Relaxed structures: Cmcm Ta3N5(110) on P63mc ZnO(11-20)

1 cell of Ta3N5(110) on 2 of ZnO(11-20), with [1-10] along [1-100]; the film is strained by +2.3% and +1.3% in the plane and −1.5% along its normal. The learned potential PET-MAD placed the film on the substrate, for up to three pairs of terminations. DFT then relaxed up to 6 Å on each side of the interface, with the rest of the substrate held and the rest of the film rigid, and the same atoms of each slab alone.

The interface (70 N, 56 O, 42 Ta and 56 Zn atoms), relaxed in r2SCAN+rVV10:
224
Lattice="0 5.5981 0 -10.4037 0 0 0 0 60.48" pbc="T T F"
O -7.161 0.98 7.21
O -1.96 0.98 7.21
O -9.762 4.628 7.213
O -4.56 4.628 7.213
Zn -5.339 0.711 7.456
Zn -0.137 0.711 7.456
Zn -7.939 4.895 7.458
Zn -2.737 4.895 7.458
O -9.773 1.843 8.832
O -4.571 1.843 8.832
Zn -7.803 1.911 8.781
Zn -2.601 1.911 8.781
Zn -5.202 3.692 8.779
Zn 0 3.692 8.779
O -7.171 3.761 8.831
O -1.97 3.761 8.831
O -7.186 0.95 10.428
O -1.984 0.95 10.428
O -9.786 4.651 10.429
O -4.584 4.651 10.429
Zn -5.211 0.916 10.462
Zn -0.009 0.916 10.462
Zn -7.811 4.683 10.463
Zn -2.61 4.683 10.463
O -9.776 1.866 12.051
Zn -7.801 1.866 12.051
O -4.574 1.866 12.051
Zn -2.599 1.866 12.051
Zn -10.402 3.732 12.051
O -7.175 3.732 12.051
Zn -5.2 3.732 12.051
O -1.974 3.732 12.051
Zn -10.402 0.933 13.667
O -7.175 0.933 13.667
Zn -5.2 0.933 13.667
O -1.974 0.933 13.667
O -9.776 4.665 13.667
Zn -7.801 4.665 13.667
O -4.574 4.665 13.667
Zn -2.599 4.665 13.667
O -9.776 1.866 15.283
Zn -7.801 1.866 15.283
O -4.574 1.866 15.283
Zn -2.599 1.866 15.283
Zn -10.402 3.732 15.283
O -7.175 3.732 15.283
Zn -5.2 3.732 15.283
O -1.974 3.732 15.283
Zn -10.402 0.933 16.899
O -7.175 0.933 16.899
Zn -5.2 0.933 16.899
O -1.974 0.933 16.899
O -9.776 4.665 16.899
Zn -7.801 4.665 16.899
O -4.574 4.665 16.899
Zn -2.599 4.665 16.899
O -9.776 1.866 18.515
Zn -7.801 1.866 18.515
O -4.574 1.866 18.515
Zn -2.599 1.866 18.515
Zn -10.402 3.732 18.515
O -7.175 3.732 18.515
Zn -5.2 3.732 18.515
O -1.974 3.732 18.515
Zn -10.402 0.933 20.131
O -7.175 0.933 20.131
Zn -5.2 0.933 20.131
O -1.974 0.933 20.131
O -9.776 4.665 20.131
Zn -7.801 4.665 20.131
O -4.574 4.665 20.131
Zn -2.599 4.665 20.131
O -9.776 1.866 21.747
Zn -7.801 1.866 21.747
O -4.574 1.866 21.747
Zn -2.599 1.866 21.747
Zn -10.402 3.732 21.747
O -7.175 3.732 21.747
Zn -5.2 3.732 21.747
O -1.974 3.732 21.747
O -4.572 4.702 23.328
Zn -2.596 4.746 23.288
Zn -10.376 0.948 23.378
O -7.197 0.883 23.378
Zn -5.23 0.957 23.383
O -1.955 0.991 23.354
Zn -7.822 4.607 23.392
O -9.785 4.671 23.357
Zn -2.685 2.018 24.864
Zn -5.223 3.75 24.892
O -1.972 3.83 24.874
O -9.73 1.883 24.996
O -4.653 1.874 25.048
O -7.171 3.593 24.962
Zn -0.009 3.73 24.984
Zn -7.76 1.705 25.077
O -2.016 1.15 26.448
Zn -2.63 4.904 26.417
Zn -0.11 0.888 26.491
O -9.618 4.742 26.485
O -4.601 4.748 26.484
O -7.173 0.68 26.736
Zn -7.704 4.374 26.674
Zn -5.19 1.022 26.792
O -1.692 4.164 27.844
Zn -2.2 2.337 27.984
Zn -5.12 3.723 27.96
O -7.155 3.056 28.086
Zn -8.315 1.339 28.179
O -10.26 1.829 28.25
Zn -10.253 4.04 28.185
O -4.176 1.937 28.274
N -9.101 3.806 29.743
N -5.364 3.86 29.828
N -2.005 2.801 30.086
Ta -7.181 2.91 30.146
N -8.49 1.206 30.309
Ta -4.005 2.159 30.349
Ta -0.135 2.15 30.354
N -5.865 1.353 30.706
N -3.376 0.341 30.926
N -0.616 0.339 30.985
Ta -9.166 5.173 31.184
Ta -5.2 5.209 31.276
Ta -2.009 4.444 31.497
N -7.241 4.116 31.675
N -3.825 3.411 31.918
N -0.166 3.383 31.915
N -9.03 5.282 33.248
N -5.392 5.249 33.289
N -1.998 4.587 33.491
Ta -7.226 4.201 33.699
Ta -4.012 3.566 33.908
Ta -0.01 3.574 33.903
N -8.581 2.745 34.219
N -5.843 2.736 34.21
N -3.386 1.811 34.535
N -0.636 1.821 34.535
Ta -9.196 0.982 34.813
Ta -5.231 0.986 34.819
Ta -2.009 0.358 35.044
N -7.214 5.567 35.196
N -3.828 4.88 35.45
N -0.181 4.891 35.449
N -9.035 1.083 36.826
N -5.393 1.084 36.831
N -2.01 0.401 37.082
Ta -7.219 0.012 37.234
Ta -3.996 4.981 37.459
Ta -0.027 4.988 37.463
N -5.834 4.138 37.745
N -8.58 4.145 37.758
N -3.385 3.228 38.1
N -0.638 3.229 38.09
Ta -9.196 2.384 38.382
Ta -5.231 2.388 38.388
Ta -2.009 1.76 38.612
N -7.214 1.37 38.765
N -3.828 0.683 39.018
N -0.181 0.695 39.018
N -9.035 2.485 40.395
N -5.393 2.486 40.4
N -2.01 1.803 40.651
Ta -7.219 1.414 40.803
Ta -3.996 0.785 41.028
Ta -0.027 0.791 41.032
N -8.58 5.547 41.327
N -5.834 5.539 41.314
N -3.385 4.63 41.669
N -0.638 4.63 41.659
Ta -9.196 3.785 41.951
Ta -5.231 3.79 41.957
Ta -2.009 3.162 42.181
N -7.214 2.772 42.334
N -3.828 2.085 42.587
N -0.181 2.097 42.587
N -9.035 3.887 43.964
N -5.393 3.887 43.968
N -2.01 3.205 44.22
Ta -7.219 2.816 44.372
Ta -3.996 2.187 44.597
Ta -0.027 2.193 44.601
N -5.834 1.343 44.883
N -8.58 1.351 44.896
N -3.385 0.434 45.238
N -0.638 0.434 45.228
Ta -9.196 5.187 45.52
Ta -5.231 5.192 45.526
Ta -2.009 4.563 45.75
N -7.214 4.174 45.903
N -3.828 3.487 46.156
N -0.181 3.498 46.156
N -9.035 5.289 47.533
N -5.393 5.289 47.537
N -2.01 4.606 47.789
Ta -7.219 4.218 47.941
Ta -3.996 3.589 48.166
Ta -0.027 3.595 48.17
N -5.834 2.745 48.452
N -8.58 2.752 48.464
N -3.377 1.825 48.713
N -0.638 1.829 48.711
Ta -9.203 0.986 49.052
Ta -5.215 0.983 49.051
Ta -2.01 0.366 49.272
N -7.217 5.564 49.502
N -3.832 4.916 49.744
N -0.184 4.92 49.746
N -5.371 1.248 51.031
N -9.055 1.254 51.031
N -2.013 0.576 51.283
Ta -7.213 0.045 51.59
Ta -3.991 5.062 51.844
Ta -0.028 5.065 51.847
N -8.593 4.296 52.132
N -5.827 4.29 52.124
N -3.339 3.379 52.418
N -0.68 3.382 52.417
Ta -9.176 2.303 52.565
Ta -5.25 2.301 52.563
Ta -2.014 1.805 52.724
N -7.212 1.667 52.967
N -3.83 0.963 53.274
N -0.193 0.969 53.274

The strained slab of Cmcm Ta3N5(110) alone (70 N and 42 Ta atoms), relaxed in r2SCAN+rVV10:
112
Lattice="0 5.5981 0 -10.4037 0 0 0 0 38.4" pbc="T T F"
N -9.04 3.638 7.416
N -5.409 3.638 7.417
N -2.022 2.965 7.762
Ta -7.224 2.809 7.968
Ta -3.994 2.295 8.137
Ta -0.051 2.295 8.137
N -8.565 1.236 8.318
N -5.884 1.236 8.321
N -3.408 0.307 8.578
N -0.637 0.307 8.577
Ta -9.223 5.143 8.868
Ta -5.226 5.143 8.871
Ta -2.022 4.548 9.12
N -7.225 4.015 9.423
N -3.885 3.355 9.666
N -0.159 3.354 9.667
N -9.052 5.273 10.943
N -5.398 5.272 10.947
N -2.021 4.6 11.192
Ta -7.225 4.21 11.421
Ta -4.019 3.593 11.653
Ta -0.027 3.594 11.653
N -8.596 2.762 11.964
N -5.856 2.761 11.964
N -3.4 1.825 12.252
N -0.65 1.828 12.25
Ta -9.21 0.997 12.518
Ta -5.245 1.001 12.524
Ta -2.023 0.373 12.749
N -7.228 5.582 12.901
N -3.842 4.895 13.155
N -0.195 4.906 13.154
N -9.049 1.099 14.531
N -5.407 1.099 14.536
N -2.024 0.416 14.787
Ta -7.234 0.027 14.939
Ta -4.01 4.997 15.164
Ta -0.042 5.003 15.168
N -8.594 4.16 15.463
N -5.848 4.153 15.45
N -3.4 3.243 15.805
N -0.653 3.244 15.795
Ta -9.21 2.399 16.087
Ta -5.245 2.403 16.093
Ta -2.023 1.775 16.318
N -7.228 1.385 16.47
N -3.842 0.698 16.724
N -0.195 0.71 16.723
N -9.049 2.5 18.1
N -5.407 2.5 18.105
N -2.024 1.818 18.356
Ta -7.234 1.429 18.508
Ta -4.01 0.8 18.733
Ta -0.042 0.806 18.737
N -8.594 5.562 19.032
N -5.848 5.554 19.019
N -3.4 4.645 19.374
N -0.653 4.646 19.364
Ta -9.21 3.8 19.656
Ta -5.245 3.805 19.662
Ta -2.023 3.177 19.887
N -7.228 2.787 20.039
N -3.842 2.1 20.293
N -0.195 2.112 20.292
N -9.049 3.902 21.669
N -5.407 3.902 21.674
N -2.024 3.22 21.925
Ta -7.234 2.831 22.077
Ta -4.01 2.202 22.302
Ta -0.042 2.208 22.306
N -8.594 1.366 22.601
N -5.848 1.358 22.588
N -3.4 0.449 22.943
N -0.653 0.449 22.933
Ta -9.21 5.202 23.225
Ta -5.245 5.207 23.231
Ta -2.023 4.578 23.456
N -7.228 4.189 23.608
N -3.842 3.502 23.861
N -0.195 3.513 23.861
N -9.049 5.304 25.238
N -5.407 5.304 25.242
N -2.024 4.621 25.494
Ta -7.234 4.232 25.646
Ta -4.01 3.604 25.871
Ta -0.042 3.61 25.875
N -8.594 2.768 26.169
N -5.848 2.76 26.157
N -3.391 1.84 26.418
N -0.652 1.844 26.416
Ta -9.217 1.001 26.757
Ta -5.229 0.998 26.756
Ta -2.024 0.381 26.977
N -7.231 5.579 27.207
N -3.846 4.931 27.449
N -0.199 4.935 27.451
N -9.069 1.269 28.736
N -5.385 1.263 28.736
N -2.027 0.591 28.988
Ta -7.227 0.06 29.295
Ta -4.005 5.077 29.549
Ta -0.042 5.08 29.552
N -8.607 4.311 29.837
N -5.841 4.305 29.829
N -3.353 3.394 30.123
N -0.695 3.397 30.122
Ta -9.19 2.318 30.27
Ta -5.264 2.316 30.268
Ta -2.028 1.82 30.429
N -7.226 1.682 30.672
N -3.844 0.978 30.979
N -0.207 0.984 30.979
